Relaxed structures from a DFT study of these cases:
- methoxo(methyl)bis(methylcyclopentadienyl)hafnium adsorbed on a full inhibitor layer of butylphosphonic acid (bound by BuPO3H2 → PC4H10O3* + ½ H2; 5.7 per nm²) on bare Ru(0001)
- the reaction [C4H10O3P]H* + Hf(MeCp)2Me(OMe) → [C4H10O3P]Hf(MeCp)2(OMe)* + CH4 (Hf(MeCp)2Me(OMe) = methoxo(methyl)bis(methylcyclopentadienyl)hafnium) at a full inhibitor layer of butylphosphonic acid (bound by BuPO3H2 → PC4H10O3* + ½ H2; 5.7 per nm²) on bare Ru(0001)
- the reaction Hf(MeCp)2Me(OMe) → Hf(MeCp)2(OMe)* + Me* (Hf(MeCp)2Me(OMe) = methoxo(methyl)bis(methylcyclopentadienyl)hafnium) at a full inhibitor layer of butylphosphonic acid (bound by BuPO3H2 → PC4H10O3* + ½ H2; 5.7 per nm²) on bare Ru(0001)
- the reaction Hf(MeCp)2Me(OMe) → C14H19HfO* + H* (by C-H scission; Hf(MeCp)2Me(OMe) = methoxo(methyl)bis(methylcyclopentadienyl)hafnium) at a full inhibitor layer of butylphosphonic acid (bound by BuPO3H2 → PC4H10O3* + ½ H2; 5.7 per nm²) on bare Ru(0001)
- methoxo(methyl)bis(methylcyclopentadienyl)hafnium adsorbed on a full inhibitor layer of butylphosphonic acid (bound by BuPO3H2 → PC4H10O3* + ½ H2; 5.7 per nm²), less one molecule per cell, on bare Ru(0001)
- the reaction Hf(MeCp)2Me(OMe) → C14H19HfO* + H* (by C-H scission; Hf(MeCp)2Me(OMe) = methoxo(methyl)bis(methylcyclopentadienyl)hafnium) at a full inhibitor layer of butylphosphonic acid (bound by BuPO3H2 → PC4H10O3* + ½ H2; 5.7 per nm²), less one molecule per cell, on bare Ru(0001)
- the reaction [C4H10O3P]H* + Hf(MeCp)2Me(OMe) → [C4H10O3P]Hf(MeCp)2(OMe)* + CH4 (Hf(MeCp)2Me(OMe) = methoxo(methyl)bis(methylcyclopentadienyl)hafnium) at a full inhibitor layer of butylphosphonic acid (bound by BuPO3H2 → PC4H10O3* + ½ H2; 5.7 per nm²), less one molecule per cell, on bare Ru(0001)
- the reaction Hf(MeCp)2Me(OMe) → Hf(MeCp)2(OMe)* + Me* (Hf(MeCp)2Me(OMe) = methoxo(methyl)bis(methylcyclopentadienyl)hafnium) at a full inhibitor layer of butylphosphonic acid (bound by BuPO3H2 → PC4H10O3* + ½ H2; 5.7 per nm²), less one molecule per cell, on bare Ru(0001)

They can include metastable forms and reference structures, such as a clean host or a free molecule. Learned potentials proposed many of the starting structures, and made any amorphous part.

A slab (C50H110HfO28P9Ru100), relaxed in r2SCAN+rVV10 with the first 50 atoms held:
298
Lattice="13.485 0 0 -6.7425 11.6784 0 0 0 35" pbc="T T F"
Ru 0 1.557 6
Ru 2.697 1.557 6
Ru 5.394 1.557 6
Ru 8.091 1.557 6
Ru 10.788 1.557 6
Ru -1.349 3.893 6
Ru 1.348 3.893 6
Ru 4.045 3.893 6
Ru 6.742 3.893 6
Ru 9.439 3.893 6
Ru -2.697 6.229 6
Ru 0 6.229 6
Ru 2.697 6.229 6
Ru 5.394 6.229 6
Ru 8.091 6.229 6
Ru -4.046 8.564 6
Ru -1.349 8.564 6
Ru 1.348 8.564 6
Ru 4.045 8.564 6
Ru 6.742 8.564 6
Ru -5.394 10.9 6
Ru -2.697 10.9 6
Ru 0 10.9 6
Ru 2.697 10.9 6
Ru 5.394 10.9 6
Ru 1.348 0.779 8.126
Ru 4.045 0.779 8.126
Ru 6.742 0.779 8.126
Ru 9.439 0.779 8.126
Ru 12.136 0.779 8.126
Ru 0 3.114 8.126
Ru 2.697 3.114 8.126
Ru 5.394 3.114 8.126
Ru 8.091 3.114 8.126
Ru 10.788 3.114 8.126
Ru -1.349 5.45 8.126
Ru 1.348 5.45 8.126
Ru 4.045 5.45 8.126
Ru 6.742 5.45 8.126
Ru 9.439 5.45 8.126
Ru -2.697 7.786 8.126
Ru 0 7.786 8.126
Ru 2.697 7.786 8.126
Ru 5.394 7.786 8.126
Ru 8.091 7.786 8.126
Ru -4.046 10.121 8.126
Ru -1.349 10.121 8.126
Ru 1.348 10.121 8.126
Ru 4.045 10.121 8.126
Ru 6.742 10.121 8.126
Ru 5.399 1.553 10.242
Ru 10.786 1.555 10.245
Ru 4.04 3.897 10.25
Ru 5.393 6.23 10.248
Ru 0.003 1.562 10.256
Ru 2.699 1.557 10.25
Ru 8.09 1.561 10.259
Ru -1.35 3.89 10.268
Ru 1.343 3.899 10.261
Ru 6.754 3.891 10.254
Ru 9.428 3.892 10.273
Ru -2.702 6.225 10.268
Ru -0.001 6.225 10.264
Ru 2.69 6.233 10.266
Ru 8.093 6.232 10.256
Ru -4.047 8.56 10.256
Ru -1.346 8.563 10.256
Ru 1.351 8.56 10.268
Ru 4.045 8.563 10.259
Ru 6.742 8.565 10.256
Ru -5.394 10.899 10.259
Ru -2.69 10.895 10.254
Ru 0.009 10.895 10.258
Ru 2.705 10.887 10.258
Ru 5.395 10.897 10.26
Ru 9.435 0.75 12.266
Ru 1.364 0.782 12.294
Ru 4.064 0.781 12.27
Ru 6.732 0.767 12.284
Ru 12.129 0.797 12.269
Ru 0 3.111 12.311
Ru 2.692 3.113 12.275
Ru 5.388 3.11 12.255
Ru 8.076 3.087 12.333
Ru 10.771 3.097 12.291
Ru -1.362 5.446 12.304
Ru 6.737 5.445 12.274
Ru 1.35 5.466 12.307
Ru 4.047 5.467 12.293
Ru 9.424 5.457 12.306
Ru -2.693 7.788 12.286
Ru -0.003 7.772 12.287
Ru 2.72 7.804 12.32
Ru 5.398 7.782 12.253
Ru 8.076 7.794 12.298
Ru -4.035 10.123 12.28
Ru -1.314 10.126 12.292
Ru 1.374 10.105 12.284
Ru 4.066 10.094 12.319
Ru 6.744 10.118 12.299
O 9.3 0.595 14.317
O 12.047 0.806 14.326
O 6.653 5.277 14.349
O 4.07 0.78 14.367
O 2.642 3.141 14.396
O 10.682 3.1 14.379
O 5.212 3.215 14.436
O 1.388 5.387 14.441
O -0.155 7.698 14.375
O 8.14 7.941 14.388
O -3.929 10.203 14.426
O 1.527 0.633 14.484
O 7.992 2.824 14.531
O 0.093 3.262 14.486
O 9.456 5.398 14.454
O 4.126 5.491 14.548
O -2.609 8.054 14.514
O -1.116 10.091 14.468
O 4.315 10.052 14.496
O 6.773 0.694 14.561
H 4.267 2.911 14.577
O 3.057 7.745 14.591
H -3.287 8.802 14.602
O 6.728 10.437 14.586
H -6.049 11.249 14.585
H -0.833 4.461 14.654
O -1.532 5.219 14.666
H 3.461 6.821 14.723
H -0.179 11.416 14.759
P 1.427 3.919 14.9
P 5.384 4.736 14.947
P 5.311 11.108 14.932
P -3.853 11.669 14.886
P 8.175 1.385 14.953
P 10.555 4.484 14.965
P -1.166 8.65 14.954
H 5.512 8.475 15.08
O 1.566 9.596 15.522
H 8.275 5.797 15.593
H 1.214 6.528 15.606
P 7.492 7.727 15.7
O 5.909 7.787 15.66
P 2.292 8.355 15.854
O 7.871 6.345 16.332
O 1.469 7.111 16.382
H 12.377 1.767 16.466
C 8.519 1.148 16.709
C 1.534 3.912 16.695
H 6.665 4.194 16.73
C 10.323 4.28 16.743
C 5.601 4.441 16.704
H 7.727 9.851 16.686
C 5.237 11.357 16.719
C -3.783 11.65 16.69
H 8.556 0.056 16.805
H 9.56 1.49 16.766
H 3.44 2.072 16.772
H 9.28 3.951 16.828
C -1.248 8.572 16.755
H 5.076 3.505 16.918
H -4.362 8.82 16.943
H 1.682 2.871 16.987
H 10.935 3.423 17.04
H 2.445 4.465 16.951
H -0.674 7.689 17.047
H -2.294 8.35 16.99
C 8.03 8.849 16.978
H 4.253 9.139 16.985
H -3.304 10.721 17.003
H 4.169 11.366 16.962
H -4.817 11.585 17.034
H 0.064 5.452 17.065
H 0.232 0.897 17.154
C 12.626 0.984 17.189
H -0.526 3.81 17.209
H 5.667 10.49 17.227
H -1.298 10.684 17.212
H 4.716 1.037 17.339
C 3.4 8.529 17.256
C 3.629 1.167 17.353
C 0.321 4.46 17.434
H -3.521 6.314 17.362
H 0.272 9.956 17.396
H 5.529 6.474 17.458
H 3.772 7.531 17.483
H -1.868 5.781 17.592
C -0.791 9.781 17.563
H 7.527 2.826 17.657
C -2.909 5.463 17.669
C 7.718 1.769 17.848
C 5.289 5.465 17.785
H 6.738 1.287 17.931
H 4.216 5.454 18.003
H 2.538 10.185 18.34
C 7.54 8.503 18.381
H 6.448 8.599 18.427
C 2.679 9.107 18.476
C 12.163 1.381 18.588
H 11.079 1.507 18.552
H 7.767 7.456 18.608
H 1.676 8.676 18.564
C 3.125 1.352 18.781
H 2.035 1.483 18.752
H -0.91 2.361 18.842
H 7.138 5.324 18.834
H 2.33 5.755 18.832
H 3.626 3.451 18.912
C 0.547 4.513 18.944
C 6.079 5.135 19.045
C -1.079 9.559 19.043
H 9.412 2.216 19.064
C 10.261 5.111 19.12
C 8.487 1.642 19.164
H 1.02 3.573 19.248
H 6.001 4.064 19.24
H 9.205 4.827 19.199
H -2.144 9.333 19.172
H -5.486 10.447 19.17
H 3.295 0.428 19.349
H 8.797 0.598 19.295
H 0.874 6.629 19.263
H 10.831 4.219 19.409
C 1.404 5.684 19.406
H -0.546 8.661 19.38
H -4.218 9.267 19.394
C -5.306 9.401 19.433
C 3.768 2.531 19.485
H -0.416 4.551 19.463
H 5.388 11.075 19.478
H 4.844 2.373 19.598
H -1.24 11.64 19.607
C 12.503 0.4 19.699
H 4.476 9.154 19.658
H -3.485 7.148 19.81
C 3.433 8.836 19.771
H 0.37 10.961 19.829
H 0.096 0.331 19.854
H 3.464 7.754 19.934
C -0.696 10.743 19.914
H -1.858 6.516 20.047
C -2.919 6.252 20.079
H 5.681 6.983 20.111
C 5.635 5.905 20.276
C 7.76 2.126 20.41
H 7.59 3.204 20.375
H 6.793 1.639 20.537
H 3.351 2.697 20.48
H 1.668 5.585 20.461
H 4.603 5.652 20.536
H 12.066 0.713 20.65
C 7.676 9.119 20.84
H 6.599 9.296 20.915
H 2.813 10.607 20.861
H 1.102 2.604 20.97
C 2.813 9.52 20.98
H -0.915 10.562 20.969
H 6.265 5.677 21.14
H -3.169 5.995 21.11
H 7.862 8.08 21.121
H 1.776 9.202 21.118
H 8.347 1.918 21.308
H -5.323 9.759 21.579
H 5.201 3.687 21.925
H 3.359 9.288 21.897
H 2.206 0.39 22.013
H 4.503 1.103 22.017
C 0.984 2.251 21.984
H -0.14 4.782 22.052
H 3.453 6.527 22.292
C 1.563 1.083 22.535
H -1.613 3.898 22.46
H 1.71 6.709 22.554
C 5.021 3.112 22.821
C -0.599 4.132 22.798
C 4.63 1.753 22.869
C 2.618 6.227 22.938
C 0.202 2.885 22.979
O 2.47 4.844 22.962
Hf 2.644 3.061 23.684
H -0.682 4.693 23.731
H 5.413 5.682 23.704
C 1.162 0.999 23.884
H 2.81 6.617 23.945
C 5.092 3.611 24.142
C 4.465 1.399 24.229
C 0.328 2.113 24.156
C 5.496 4.991 24.542
H 1.447 0.234 24.591
H 4.168 0.43 24.603
H 6.535 5.007 24.885
C 4.74 2.545 25.009
H -0.133 2.337 25.106
H 4.88 5.374 25.358
C 2.158 3.764 25.769
H 1.204 4.302 25.76
H 4.688 2.606 26.085
H 2.918 4.466 26.129
H 2.073 2.972 26.521

A slab (C50H110HfO28P9Ru100), relaxed in r2SCAN+rVV10 with the first 50 atoms held:
298
Lattice="13.485 0 0 -6.7425 11.6784 0 0 0 35" pbc="T T F"
Ru 0 1.557 6
Ru 2.697 1.557 6
Ru 5.394 1.557 6
Ru 8.091 1.557 6
Ru 10.788 1.557 6
Ru -1.349 3.893 6
Ru 1.348 3.893 6
Ru 4.045 3.893 6
Ru 6.742 3.893 6
Ru 9.439 3.893 6
Ru -2.697 6.229 6
Ru 0 6.229 6
Ru 2.697 6.229 6
Ru 5.394 6.229 6
Ru 8.091 6.229 6
Ru -4.046 8.564 6
Ru -1.349 8.564 6
Ru 1.348 8.564 6
Ru 4.045 8.564 6
Ru 6.742 8.564 6
Ru -5.394 10.9 6
Ru -2.697 10.9 6
Ru 0 10.9 6
Ru 2.697 10.9 6
Ru 5.394 10.9 6
Ru 1.348 0.779 8.126
Ru 4.045 0.779 8.126
Ru 6.742 0.779 8.126
Ru 9.439 0.779 8.126
Ru 12.136 0.779 8.126
Ru 0 3.114 8.126
Ru 2.697 3.114 8.126
Ru 5.394 3.114 8.126
Ru 8.091 3.114 8.126
Ru 10.788 3.114 8.126
Ru -1.349 5.45 8.126
Ru 1.348 5.45 8.126
Ru 4.045 5.45 8.126
Ru 6.742 5.45 8.126
Ru 9.439 5.45 8.126
Ru -2.697 7.786 8.126
Ru 0 7.786 8.126
Ru 2.697 7.786 8.126
Ru 5.394 7.786 8.126
Ru 8.091 7.786 8.126
Ru -4.046 10.121 8.126
Ru -1.349 10.121 8.126
Ru 1.348 10.121 8.126
Ru 4.045 10.121 8.126
Ru 6.742 10.121 8.126
Ru 5.399 1.553 10.241
Ru 10.786 1.555 10.244
Ru 4.04 3.898 10.25
Ru 5.394 6.231 10.248
Ru 0.003 1.563 10.257
Ru 2.699 1.558 10.25
Ru 8.091 1.561 10.258
Ru -1.349 3.889 10.268
Ru 1.343 3.899 10.263
Ru 6.754 3.892 10.253
Ru 9.428 3.892 10.271
Ru -2.702 6.226 10.267
Ru 0 6.226 10.265
Ru 2.689 6.234 10.267
Ru 8.093 6.232 10.256
Ru -4.047 8.561 10.256
Ru -1.346 8.563 10.257
Ru 1.35 8.56 10.268
Ru 4.045 8.563 10.259
Ru 6.741 8.565 10.256
Ru -5.394 10.899 10.258
Ru -2.69 10.895 10.254
Ru 0.009 10.895 10.258
Ru 2.705 10.886 10.258
Ru 5.395 10.898 10.26
Ru 9.435 0.749 12.265
Ru 1.365 0.784 12.292
Ru 4.064 0.781 12.268
Ru 6.733 0.768 12.282
Ru 12.129 0.797 12.269
Ru 0.001 3.111 12.314
Ru 2.692 3.114 12.276
Ru 5.388 3.111 12.255
Ru 8.076 3.087 12.33
Ru 10.772 3.096 12.288
Ru -1.363 5.446 12.303
Ru 6.737 5.445 12.275
Ru 1.35 5.466 12.31
Ru 4.046 5.468 12.291
Ru 9.424 5.457 12.303
Ru -2.694 7.787 12.286
Ru -0.004 7.773 12.289
Ru 2.719 7.805 12.32
Ru 5.398 7.782 12.253
Ru 8.076 7.794 12.297
Ru -4.035 10.124 12.28
Ru -1.315 10.127 12.291
Ru 1.374 10.106 12.285
Ru 4.067 10.094 12.321
Ru 6.745 10.119 12.299
O 9.299 0.596 14.317
O 12.048 0.807 14.327
O 4.072 0.784 14.365
O 2.645 3.144 14.4
O 10.682 3.097 14.376
O 5.212 3.216 14.437
O 6.647 5.275 14.352
O 1.388 5.39 14.446
O 9.454 5.397 14.444
O -0.16 7.699 14.379
O 8.141 7.934 14.387
O -3.93 10.207 14.424
O 1.528 0.638 14.479
O 7.99 2.826 14.523
O 0.097 3.265 14.493
O 4.12 5.495 14.536
O -2.613 8.053 14.515
O -1.122 10.093 14.467
O 4.323 10.052 14.504
O 6.772 0.696 14.558
H 4.272 2.901 14.583
O 3.05 7.749 14.593
H -3.294 8.797 14.603
O 6.733 10.443 14.589
H -6.044 11.258 14.583
H -0.834 4.461 14.654
O -1.535 5.218 14.659
H 3.452 6.823 14.726
H -0.179 11.418 14.758
P 8.174 1.388 14.949
P 1.431 3.923 14.907
P 5.374 4.739 14.946
P 5.317 11.112 14.937
P -3.853 11.674 14.883
P 10.552 4.483 14.956
P -1.171 8.653 14.955
H 5.501 8.498 15.085
O 1.562 9.607 15.505
H 8.228 5.783 15.6
H 1.2 6.546 15.618
O 5.898 7.789 15.64
P 7.481 7.726 15.693
P 2.285 8.368 15.851
O 7.845 6.344 16.336
O 1.462 7.128 16.39
H 12.258 1.791 16.469
C 8.512 1.164 16.706
C 1.539 3.928 16.705
C 10.311 4.294 16.731
C 5.565 4.456 16.708
H 7.726 9.851 16.672
C 5.241 11.368 16.726
C -3.789 11.655 16.685
H 8.544 0.072 16.812
H 9.554 1.501 16.763
H 3.436 2.077 16.818
H 9.266 3.968 16.814
H 6.631 4.221 16.757
C -1.258 8.583 16.758
H 5.045 3.517 16.92
H -4.37 8.815 16.93
H 4.269 9.132 16.937
H 1.712 2.895 17.014
H 2.431 4.511 16.962
H 0.018 5.426 17.006
H -2.31 8.386 16.992
C 8.022 8.848 16.967
H -3.325 10.718 16.999
H 4.174 11.341 16.968
H -4.827 11.604 17.024
H 0.181 1.005 17.117
H 10.92 3.446 17.055
H -0.705 7.689 17.052
C 12.573 1.026 17.185
H -0.522 3.773 17.175
C 3.4 8.562 17.245
H 5.702 10.521 17.242
H -1.278 10.695 17.22
H 4.724 1.025 17.327
H -3.499 6.359 17.251
C 3.638 1.154 17.365
C 0.297 4.453 17.41
H 0.287 9.947 17.378
H 5.48 6.49 17.453
H 3.745 7.564 17.512
H 7.492 2.846 17.615
C -2.93 5.504 17.623
H -1.878 5.788 17.584
C -0.775 9.785 17.562
C 7.709 1.8 17.835
C 5.227 5.484 17.777
H 6.742 1.298 17.944
H 4.147 5.475 17.966
H 2.548 10.277 18.24
C 7.534 8.513 18.373
H 6.44 8.586 18.414
C 2.732 9.219 18.454
H 11.032 1.344 18.619
C 12.122 1.397 18.597
H 7.78 7.474 18.617
H 1.752 8.769 18.645
C 3.153 1.271 18.806
H 2.065 1.412 18.791
H -1.105 2.44 18.801
C 0.454 4.562 18.926
H 7.048 5.306 18.865
H 9.408 2.32 19.012
H 2.246 5.807 19.004
H 0.737 6.701 19.026
C -1.039 9.567 19.048
C 8.499 1.726 19.142
H 3.579 3.37 19.139
H 9.093 4.969 19.105
C 5.981 5.149 19.058
C 10.158 5.227 19.067
H -5.555 10.481 19.127
H -2.106 9.367 19.202
H 3.32 0.315 19.317
H 8.835 0.694 19.29
H 0.936 3.651 19.305
H 5.867 4.084 19.264
H 10.693 4.341 19.434
H -0.543 4.584 19.378
C 1.222 5.793 19.389
H -0.52 8.656 19.373
C -5.332 9.448 19.404
H -4.24 9.358 19.351
H 4.623 9.364 19.456
H 4.886 2.282 19.612
C 3.8 2.397 19.589
H -3.586 7.3 19.628
H 5.713 11.15 19.551
H -1.151 11.645 19.632
C 12.67 0.529 19.72
C 3.593 9.08 19.703
H 0.268 0.636 19.816
H 0.458 10.945 19.782
C -0.606 10.74 19.91
C -3.046 6.415 19.971
H -1.981 6.667 19.96
H 3.635 8.022 19.98
H 5.702 7.016 20.131
H 7.552 3.279 20.326
C 5.542 5.946 20.273
C 7.785 2.215 20.393
H 1.268 5.841 20.481
H 4.478 5.794 20.473
H 6.853 1.676 20.568
H 3.454 2.42 20.625
H 3.128 10.976 20.647
H 12.228 0.806 20.679
C 7.684 9.175 20.825
H 6.601 9.295 20.913
C 3.109 9.909 20.882
H -3.339 6.224 21.006
H -0.786 10.555 20.972
H 7.929 8.154 21.129
H 6.088 5.641 21.17
H 2.083 9.648 21.155
H 8.417 2.073 21.273
H 0.401 2.836 21.415
H -1.286 4.923 21.407
H -5.333 9.859 21.537
H 2.843 4.441 21.56
H 0.512 7.99 21.733
H 3.735 9.754 21.764
H 2.842 7.153 22.005
H -1.115 7.344 22.006
C -0.234 3.142 22.233
C -1.14 4.228 22.221
C -0.182 7.636 22.507
C 2.866 4.45 22.64
H 4.397 7.177 22.834
C 3.328 6.984 22.967
H 2.57 2.302 23.165
O 0.367 6.585 23.225
H -0.402 8.479 23.173
C 3.094 5.593 23.45
C -0.323 2.521 23.504
C 2.735 3.318 23.488
C -1.78 4.299 23.48
H 9.687 5.021 23.492
H -2.58 6.296 23.549
H 2.935 7.718 23.671
H 0.234 1.658 23.834
Hf 0.7 4.789 23.845
C -2.818 5.289 23.898
C -1.268 3.239 24.268
C 2.815 3.765 24.818
C 3.031 5.17 24.792
H -2.911 5.325 24.984
H -1.548 3.031 25.29
H 2.717 3.157 25.705
H 3.127 5.809 25.656
C 0.205 5.156 26.013
H -0.846 5.432 26.144
H 0.806 5.989 26.392
H 0.396 4.301 26.671

A slab (C36H90O27P9Ru100), relaxed in r2SCAN+rVV10 with the first 50 atoms held:
262
Lattice="13.485 0 0 -6.7425 11.6784 0 0 0 30" pbc="T T F"
Ru 0 1.557 6
Ru 2.697 1.557 6
Ru 5.394 1.557 6
Ru 8.091 1.557 6
Ru 10.788 1.557 6
Ru -1.349 3.893 6
Ru 1.348 3.893 6
Ru 4.045 3.893 6
Ru 6.742 3.893 6
Ru 9.439 3.893 6
Ru -2.697 6.229 6
Ru 0 6.229 6
Ru 2.697 6.229 6
Ru 5.394 6.229 6
Ru 8.091 6.229 6
Ru -4.046 8.564 6
Ru -1.349 8.564 6
Ru 1.348 8.564 6
Ru 4.045 8.564 6
Ru 6.742 8.564 6
Ru -5.394 10.9 6
Ru -2.697 10.9 6
Ru 0 10.9 6
Ru 2.697 10.9 6
Ru 5.394 10.9 6
Ru 1.348 0.779 8.126
Ru 4.045 0.779 8.126
Ru 6.742 0.779 8.126
Ru 9.439 0.779 8.126
Ru 12.136 0.779 8.126
Ru 0 3.114 8.126
Ru 2.697 3.114 8.126
Ru 5.394 3.114 8.126
Ru 8.091 3.114 8.126
Ru 10.788 3.114 8.126
Ru -1.349 5.45 8.126
Ru 1.348 5.45 8.126
Ru 4.045 5.45 8.126
Ru 6.742 5.45 8.126
Ru 9.439 5.45 8.126
Ru -2.697 7.786 8.126
Ru 0 7.786 8.126
Ru 2.697 7.786 8.126
Ru 5.394 7.786 8.126
Ru 8.091 7.786 8.126
Ru -4.046 10.121 8.126
Ru -1.349 10.121 8.126
Ru 1.348 10.121 8.126
Ru 4.045 10.121 8.126
Ru 6.742 10.121 8.126
Ru 5.399 1.553 10.242
Ru 10.787 1.555 10.244
Ru 5.393 6.23 10.247
Ru 0.004 1.563 10.257
Ru 2.699 1.558 10.251
Ru 8.091 1.561 10.258
Ru -1.35 3.889 10.269
Ru 1.343 3.899 10.263
Ru 4.04 3.897 10.25
Ru 6.754 3.892 10.254
Ru 9.429 3.892 10.272
Ru -2.701 6.226 10.267
Ru 0 6.225 10.265
Ru 2.689 6.233 10.266
Ru 8.093 6.232 10.256
Ru -4.047 8.561 10.256
Ru -1.346 8.563 10.256
Ru 1.351 8.56 10.268
Ru 4.045 8.563 10.259
Ru 6.742 8.565 10.256
Ru -5.394 10.899 10.259
Ru -2.69 10.895 10.254
Ru 0.01 10.895 10.257
Ru 2.705 10.886 10.258
Ru 5.395 10.898 10.26
Ru 9.436 0.75 12.265
Ru 1.365 0.782 12.294
Ru 4.064 0.781 12.27
Ru 6.733 0.768 12.282
Ru 12.129 0.797 12.269
Ru 0 3.111 12.314
Ru 2.691 3.114 12.278
Ru 5.388 3.11 12.255
Ru 8.076 3.088 12.331
Ru 10.771 3.096 12.291
Ru -1.362 5.446 12.304
Ru 6.737 5.445 12.275
Ru 1.349 5.466 12.31
Ru 4.046 5.467 12.292
Ru 9.424 5.457 12.304
Ru -2.694 7.788 12.286
Ru -0.004 7.772 12.288
Ru 2.719 7.803 12.319
Ru 5.398 7.782 12.252
Ru 8.076 7.794 12.297
Ru -4.034 10.124 12.281
Ru -1.315 10.127 12.291
Ru 1.374 10.105 12.285
Ru 4.066 10.094 12.32
Ru 6.745 10.118 12.299
O 9.302 0.596 14.316
O 12.05 0.805 14.326
O 4.071 0.785 14.368
O 2.64 3.142 14.403
O 10.682 3.099 14.381
O 5.214 3.216 14.438
O 6.648 5.277 14.352
O 9.455 5.398 14.447
O -0.159 7.698 14.376
O 8.142 7.934 14.388
O -3.927 10.208 14.43
O 1.526 0.634 14.483
O 7.992 2.826 14.524
O 0.091 3.263 14.493
O 1.386 5.387 14.45
O 4.121 5.493 14.538
O -2.611 8.056 14.516
O -1.118 10.093 14.463
O 4.318 10.052 14.497
O 6.774 0.696 14.558
H 4.275 2.9 14.584
O 3.053 7.743 14.584
H -3.289 8.804 14.604
O 6.732 10.437 14.586
H -6.044 11.253 14.583
H -0.833 4.458 14.652
O -1.532 5.219 14.66
H 3.454 6.818 14.719
H -0.176 11.417 14.756
P 8.177 1.389 14.947
P 1.425 3.919 14.91
P 5.376 4.739 14.946
P 5.316 11.107 14.932
P -3.852 11.675 14.888
P 10.554 4.486 14.96
P -1.168 8.653 14.953
H 5.517 8.473 15.069
O 1.565 9.602 15.498
H 8.25 5.784 15.596
H 1.208 6.536 15.612
P 7.491 7.722 15.698
O 5.908 7.788 15.656
P 2.288 8.363 15.842
O 7.861 6.339 16.335
O 1.466 7.124 16.383
H 12.269 1.781 16.463
C 8.518 1.163 16.703
C 1.532 3.911 16.71
H 6.64 4.211 16.747
C 10.317 4.301 16.738
C 5.575 4.452 16.707
H 7.732 9.845 16.68
C 5.239 11.359 16.72
C -3.789 11.66 16.692
H 8.552 0.072 16.811
H 9.56 1.502 16.758
H 3.439 2.082 16.808
H 9.272 3.982 16.826
C -1.247 8.589 16.755
H 5.052 3.515 16.919
H -4.358 8.814 16.934
H 4.263 9.142 16.945
H 1.687 2.871 17.004
H 2.438 4.471 16.967
H -2.295 8.381 16.994
C 8.034 8.842 16.973
H -3.318 10.727 17.008
H 4.172 11.334 16.964
H -4.826 11.601 17.029
H 0.184 0.987 17.119
H 10.922 3.447 17.055
H 0.05 5.438 17.057
H -0.682 7.705 17.055
C 12.575 1.015 17.181
H -0.529 3.795 17.207
C 3.404 8.551 17.235
H 5.699 10.51 17.234
H -1.279 10.707 17.182
H -3.491 6.36 17.286
H 4.714 1.035 17.36
C 3.627 1.167 17.373
C 0.31 4.452 17.44
H 0.286 9.968 17.371
H 5.504 6.484 17.465
H 3.764 7.553 17.483
C -0.777 9.805 17.545
H 7.51 2.849 17.616
C -2.909 5.504 17.636
H -1.859 5.793 17.575
C 7.715 1.8 17.832
C 5.249 5.476 17.784
H 6.743 1.307 17.933
H 4.171 5.471 17.979
H 2.534 10.233 18.274
C 7.55 8.5 18.379
H 6.456 8.567 18.422
C 2.707 9.165 18.45
H 11.028 1.356 18.599
C 12.119 1.387 18.588
H 7.804 7.463 18.62
H 1.72 8.714 18.593
C 3.113 1.312 18.802
H 2.025 1.446 18.762
H -1.088 2.424 18.799
H 7.077 5.297 18.858
H 2.323 5.731 18.905
H 9.41 2.305 19.022
C 0.5 4.536 18.956
C -1.059 9.609 19.029
C 8.498 1.713 19.142
H 3.558 3.415 19.065
H 9.148 4.962 19.147
C 6.013 5.128 19.056
C 10.215 5.207 19.087
H 0.857 6.661 19.137
H -5.541 10.468 19.138
H 5.909 4.058 19.244
H -2.127 9.401 19.171
H 3.275 0.369 19.339
H 8.828 0.678 19.286
H 0.941 3.599 19.319
H 10.747 4.306 19.417
H -0.482 4.613 19.435
C 1.349 5.721 19.399
H -0.538 8.708 19.376
H -4.229 9.342 19.369
C -5.321 9.433 19.414
H 4.547 9.317 19.546
H 5.668 11.128 19.533
H 5.555 0.02 19.564
C 3.736 2.463 19.571
C 12.638 0.503 19.712
H 4.816 2.331 19.66
H -3.476 7.271 19.707
C 3.522 8.971 19.721
H 0.235 0.594 19.825
H 0.416 11.001 19.777
H 3.597 7.899 19.924
C -0.652 10.799 19.878
C -2.947 6.366 20.016
H -1.878 6.594 19.999
H 5.693 6.976 20.148
H 7.578 3.271 20.339
C 5.578 5.9 20.289
C 7.776 2.2 20.39
H 6.824 1.688 20.537
H 1.518 5.71 20.478
H 4.527 5.705 20.521
H 3.328 2.541 20.582
H 12.184 0.775 20.667
C 7.685 9.157 20.831
H 2.897 10.764 20.771
H 6.601 9.276 20.91
C 2.937 9.683 20.931
H -0.863 10.639 20.937
H -3.228 6.152 21.049
H 7.927 8.135 21.133
H 1.919 9.339 21.13
H 6.169 5.616 21.164
H 8.385 2.022 21.279
H -5.339 9.839 21.548
H 3.532 9.503 21.828
